Relaxed surfaces of Sr2TiO4 (Pbam)

Miller indices refer to the conventional cell with roughly a = 6.0 Å, b = 9.9 Å, c = 3.2 Å. A slab's termination, or an adsorbate's site, needn't be the most stable one. Unless it was free, the lattice is the bulk crystal's, which may come from another functional.

A (101) slab (32 O, 16 Sr and 8 Ti atoms), relaxed in r2SCAN with the first 22 atoms held:
56
Lattice="6.8404 0 0 0 9.858 0 0 0 27.1043" pbc="T T F"
Ti 4.521 0 11.406
Sr 1.495 1.766 11.62
O 5.167 8.099 11.755
O 2.184 4.446 11.992
O 2.664 9.375 12.251
O 6.522 3.17 12.488
Sr 3.353 6.695 12.624
Ti 0.328 4.929 12.837
Sr 4.143 3.163 13.05
O 0.973 6.688 13.186
O 4.831 0.483 13.422
O 5.312 5.411 13.682
O 2.329 1.759 13.918
Sr 6 8.092 14.054
Ti 2.975 0 14.267
Sr 6.79 1.766 14.481
O 3.621 8.099 14.616
O 0.638 4.446 14.853
O 1.118 9.375 15.112
O 4.976 3.17 15.349
Sr 1.807 6.695 15.485
Ti 5.622 4.929 15.698
O 5.54 1.56 8.121
Sr 2.239 8.428 8.263
O 6.695 8.215 8.567
Sr 3.203 2.023 8.697
O 1.308 0.556 8.902
Ti 6.291 0.174 8.963
O 1.355 3.566 9.32
O 4.268 9.33 9.506
O 3.892 4.529 9.609
Sr 5.029 6.808 9.66
O 2.459 6.771 9.978
Sr 5.91 3.275 10.053
Ti 2.177 4.894 10.182
O 6.352 0.511 10.845
O 3.887 1.795 10.997
O 6.799 5.494 10.984
Sr 0.753 8.054 11.186
Sr 2.549 3.126 15.918
O 3.344 0.565 16.12
O 6.256 6.724 16.107
O 3.791 5.44 16.26
Ti 1.126 9.823 16.922
O 0.843 1.842 17.126
Sr 4.233 8.204 17.051
Sr 5.114 1.879 17.444
O 6.251 9.458 17.495
O 5.875 4.401 17.599
O 1.947 8.495 17.784
Ti 3.851 5.103 18.141
O 1.994 5.485 18.203
Sr 0.1 6.952 18.407
O 3.447 3.286 18.538
Sr 1.063 3.499 18.841
O 4.603 6.489 18.983

A (111) slab (32 O, 16 Sr and 8 Ti atoms), relaxed in r2SCAN with the first 26 atoms held:
56
Lattice="6.8404 0 0 1.5463 10.2648 0 0 0 25.5355" pbc="T T F"
O 6.522 1.547 10.568
Sr 7.547 6.634 10.697
O 6.378 8.97 10.717
Sr 4.143 1.383 11.106
O 5.167 6.485 11.239
Ti 7.168 3.139 11.394
Ti 4.521 8.271 11.394
O 3.875 10.057 11.549
Sr 3.353 4.894 11.681
O 2.664 7.572 12.071
Sr 1.495 9.908 12.091
O 0.973 4.73 12.219
O 5.312 3.366 12.34
O 0.638 2.113 13.196
O 4.976 0.749 13.316
Sr 6 5.837 13.444
O 4.831 8.172 13.465
Sr 2.596 0.585 13.854
O 3.621 5.687 13.987
Ti 5.622 2.341 14.142
Ti 2.975 7.473 14.142
O 2.329 9.26 14.297
Sr 1.807 4.097 14.429
O 1.118 6.775 14.819
Sr 6.79 9.11 14.839
O 6.268 3.933 14.967
O 1.337 2.641 7.801
Sr 2.176 7.629 7.814
O 6.643 7.396 8.19
Sr 5.81 2.174 8.301
O 8.05 9.67 8.432
O 3.977 0.427 8.506
O 3.928 3.561 8.77
Sr 4.968 5.758 8.924
Ti 6.327 9.121 8.873
Ti 2.091 3.752 8.972
O 2.376 5.672 9.101
Sr 1.679 0.497 9.22
O 4.099 8.279 9.429
O 6.895 4.178 9.758
O 2.17 2.818 10.649
O 3.779 2.662 14.886
O 5.895 1.302 15.778
O 3.397 7.466 16.106
Sr 4.271 4.983 16.315
O 5.12 10.072 16.435
Ti 3.858 1.728 16.563
Sr 2.528 9.986 16.612
Ti 1.169 6.623 16.663
O 2.022 1.919 16.766
O 1.972 5.053 17.029
O 6.287 6.075 17.103
Sr 6.98 3.305 17.234
O 7.693 8.349 17.345
O 4.613 2.839 17.734
Sr 5.319 8.115 17.721

A (001) slab (32 O, 16 Sr and 8 Ti atoms), relaxed in r2SCAN with the first 22 atoms held:
56
Lattice="6.0178 0 0 0 9.858 0 0 0 28.4091" pbc="T T F"
O 1.232 0.483 12.578
Sr 3.458 1.766 12.578
Sr 0.449 3.163 12.578
O 4.24 4.446 12.578
O 1.777 5.411 12.578
Sr 5.569 6.695 12.578
Sr 2.56 8.092 12.578
O 4.786 9.375 12.578
Ti 0 0 14.205
O 5.284 1.759 14.205
O 2.275 3.17 14.205
Ti 3.009 4.929 14.205
O 3.743 6.688 14.205
O 0.734 8.099 14.205
O 1.232 0.483 15.831
Sr 3.458 1.766 15.831
Sr 0.449 3.163 15.831
O 4.24 4.446 15.831
O 1.777 5.411 15.831
Sr 5.569 6.695 15.831
Sr 2.56 8.092 15.831
O 4.786 9.375 15.831
O 2.44 3.345 7.595
O 3.578 6.513 7.595
Ti 3.009 4.929 8.251
Sr 3.478 1.7 9.193
Sr 0.538 3.07 9.156
Sr 5.479 6.788 9.156
Sr 2.54 8.158 9.193
O 4.376 4.435 9.398
O 1.642 5.423 9.398
O 1.373 0.536 9.574
O 4.645 9.321 9.574
Ti 0 0 10.793
O 5.275 1.823 10.855
O 2.291 3.207 10.886
O 3.726 6.651 10.886
O 0.743 8.035 10.855
Ti 3.009 4.929 11.209
Ti 0 0 17.2
O 5.3 1.722 17.523
O 0.717 8.136 17.523
O 2.266 3.106 17.554
Ti 3.009 4.929 17.616
O 3.752 6.752 17.554
O 4.382 4.393 18.835
O 1.636 5.465 18.835
O 1.367 0.494 19.011
O 4.65 9.364 19.011
Sr 0.469 3.229 19.216
Sr 5.549 6.629 19.216
Sr 3.547 1.859 19.253
Sr 2.47 7.999 19.253
Ti 0 0 20.158
O 5.449 1.584 20.814
O 0.569 8.274 20.814

A (011) slab (32 O, 16 Sr and 8 Ti atoms), relaxed in r2SCAN with the first 22 atoms held:
56
Lattice="6.0178 0 0 0 10.3806 0 0 0 27.3166" pbc="T T F"
Ti 0 7.833 11.342
O 1.777 3.101 11.493
Sr 5.569 4.32 11.895
O 5.284 9.504 11.893
O 2.275 0.463 12.335
Sr 2.56 5.646 12.333
O 4.786 6.866 12.735
Ti 3.009 2.133 12.886
O 1.232 7.782 13.037
O 3.743 3.804 13.437
Sr 3.458 9.001 13.44
O 0.734 5.144 13.879
Sr 0.449 10.327 13.877
O 4.24 1.166 14.279
Ti 0 6.814 14.43
O 1.777 2.082 14.582
Sr 5.569 3.301 14.984
O 5.284 8.485 14.982
Sr 2.56 4.627 15.421
O 2.275 9.825 15.424
O 4.786 5.847 15.824
Ti 3.009 1.114 15.975
O 0.633 7.464 7.538
Sr 0.487 2.16 7.619
O 5.534 0.074 8.329
O 4.563 3.174 8.546
O 1.738 4.233 8.481
Ti 0.03 8.749 8.623
Sr 5.574 5.387 8.678
O 2.189 1.634 9.123
Sr 2.497 6.701 9.053
Ti 2.983 3.332 9.569
O 4.709 7.934 9.606
O 1.284 8.813 9.986
Sr 3.536 10.343 10.185
O 3.717 5.006 10.269
O 0.72 6.221 10.642
Sr 0.503 1.105 10.798
O 4.329 2.077 11.417
O 1.32 6.871 15.9
Sr 3.512 7.843 16.519
O 3.729 2.726 16.675
O 0.708 3.942 17.048
Sr 0.527 8.985 17.131
O 4.293 0.135 17.33
O 1.7 1.014 17.711
Ti 5.992 5.615 17.747
O 5.198 7.314 18.193
Sr 5.506 2.247 18.264
Sr 2.566 3.561 18.639
Ti 3.039 0.199 18.694
O 4.747 4.715 18.836
O 1.554 5.773 18.771
O 2.525 8.874 18.987
Sr 3.496 6.787 19.698
O 3.642 1.484 19.779

A (101) slab (48 O, 24 Sr and 12 Ti atoms), relaxed in r2SCAN with the first 30 atoms held:
84
Lattice="6.8404 0 0 0 9.858 0 0 0 32.8266" pbc="T T F"
O 4.831 0.483 13.422
O 5.312 5.411 13.682
O 2.329 1.759 13.918
Sr 6 8.092 14.054
Ti 2.975 0 14.267
Sr 6.79 1.766 14.481
O 3.621 8.099 14.616
O 0.638 4.446 14.853
O 1.118 9.375 15.112
O 4.976 3.17 15.349
Sr 1.807 6.695 15.485
Ti 5.622 4.929 15.698
Sr 2.596 3.163 15.911
O 6.268 6.688 16.047
O 3.285 0.483 16.284
O 3.765 5.411 16.543
O 0.783 1.759 16.78
Sr 4.454 8.092 16.915
Ti 1.428 0 17.129
Sr 5.243 1.766 17.342
O 2.074 8.099 17.478
O 5.932 4.446 17.714
O 6.412 9.375 17.974
O 3.43 3.17 18.21
Sr 0.261 6.695 18.346
Ti 4.075 4.929 18.559
Sr 1.05 3.163 18.772
O 4.721 6.688 18.908
O 1.739 0.483 19.145
O 2.219 5.411 19.404
O 5.595 1.492 8.076
Sr 2.25 8.327 8.213
O 6.727 8.168 8.546
Sr 3.28 1.954 8.575
O 1.369 0.504 8.813
Ti 6.379 0.139 8.937
O 4.043 4.461 9.27
O 1.457 3.461 9.399
O 4.199 9.253 9.489
Sr 5.056 6.781 9.58
O 2.5 6.671 9.932
Sr 5.989 3.248 10.001
Ti 2.45 4.785 10.099
O 6.372 0.448 10.784
O 3.942 1.736 10.908
O 6.609 5.515 11.055
Sr 0.762 7.967 11.162
Ti 4.421 9.774 11.334
Sr 1.576 1.697 11.478
O 5.2 8.045 11.709
O 2.58 4.454 11.874
O 2.672 9.336 12.205
O 6.666 3.179 12.421
Sr 3.427 6.697 12.593
Ti 0.112 5.012 12.835
Sr 4.246 3.015 12.973
O 1.041 6.67 13.171
O 6.009 1.741 19.656
Sr 2.804 7.944 19.854
Ti 0.098 0.083 19.992
Sr 3.624 1.768 20.233
O 0.384 8.108 20.406
O 4.379 4.407 20.621
O 4.47 9.383 20.953
O 1.85 3.116 21.117
Sr 5.474 6.626 21.348
Ti 2.63 4.845 21.493
Sr 6.288 3.038 21.665
O 0.441 0.586 21.772
O 3.108 6.665 21.919
O 0.678 5.377 22.043
Ti 4.6 9.714 22.728
Sr 1.061 8.177 22.825
O 4.551 1.742 22.895
Sr 1.995 1.852 23.246
O 2.851 4.324 23.338
O 5.593 8.39 23.427
O 3.007 9.39 23.556
Ti 0.671 5.068 23.889
O 5.681 5.433 24.014
O 0.323 3.239 24.281
Sr 3.77 6.883 24.252
Sr 4.8 3.398 24.614
O 1.455 6.421 24.75

A (111) slab (48 O, 24 Sr and 12 Ti atoms), relaxed in r2SCAN with the first 28 atoms held:
84
Lattice="6.8404 0 0 1.5463 10.2648 0 0 0 31.031" pbc="T T F"
O 0.638 2.113 13.196
O 4.976 0.749 13.316
Sr 6 5.837 13.444
O 4.831 8.172 13.465
Sr 2.596 0.585 13.854
O 3.621 5.687 13.987
Ti 5.622 2.341 14.142
Ti 2.975 7.473 14.142
O 2.329 9.26 14.297
Sr 1.807 4.097 14.429
O 1.118 6.775 14.819
Sr 6.79 9.11 14.839
O 6.268 3.933 14.967
O 3.765 2.569 15.088
O 5.932 1.316 15.943
O 4.976 10.217 16.064
Sr 4.454 5.039 16.192
O 3.285 7.375 16.212
Sr 2.596 10.053 16.602
O 2.074 4.89 16.734
Ti 4.075 1.544 16.889
Ti 1.428 6.676 16.889
O 7.623 8.462 17.044
Sr 7.101 3.299 17.177
O 6.412 5.977 17.566
Sr 5.243 8.313 17.587
O 4.721 3.135 17.715
O 2.219 1.771 17.835
Sr 2.187 7.62 7.655
O 1.427 2.66 7.784
O 8.195 9.797 8.098
Sr 5.889 2.228 8.207
O 6.669 7.488 8.156
O 4.053 0.456 8.548
Ti 6.599 9.244 8.818
O 4.015 3.551 8.896
O 2.387 5.636 8.914
Sr 4.964 5.833 8.887
Ti 2.172 3.745 8.976
Sr 1.739 0.485 9.176
O 3.794 8.178 9.485
O 6.873 4.237 9.762
O 6.57 1.612 10.45
Sr 7.626 6.612 10.58
O 6.733 9.015 10.604
O 2.16 2.872 10.675
Sr 4.216 1.475 11.011
O 5.207 6.52 11.17
Ti 4.244 8.184 11.342
Ti 7.091 3.241 11.368
O 3.991 10.045 11.474
Sr 3.432 4.88 11.681
O 2.626 7.539 12.064
Sr 1.572 10.062 12.067
O 1.021 4.805 12.223
O 5.307 3.393 12.347
O 4.39 0.492 18.684
O 3.382 9.344 18.808
Sr 2.831 4.087 18.964
O 1.777 6.61 18.968
Sr 7.811 9.27 19.35
O 7.253 4.104 19.557
Ti 2.606 0.644 19.663
Ti 6.999 5.965 19.689
O 6.037 7.63 19.861
Sr 5.482 2.41 20.021
O 0.697 1.013 20.356
O 4.511 5.134 20.427
Sr 3.617 7.537 20.451
O 3.128 2.272 20.581
O 4.37 9.912 21.269
O 7.45 5.972 21.546
Sr 1.118 3.399 21.856
Ti 0.685 0.139 22.056
O 5.682 0.334 22.135
Sr 6.28 8.316 22.144
O 2.016 8.513 22.117
Ti 4.645 4.906 22.213
O 5.644 3.428 22.483
Sr 3.808 1.657 22.825
O 3.049 4.353 22.933
O 4.575 6.662 22.875
O 1.43 1.225 23.248
Sr 2.216 6.529 23.376
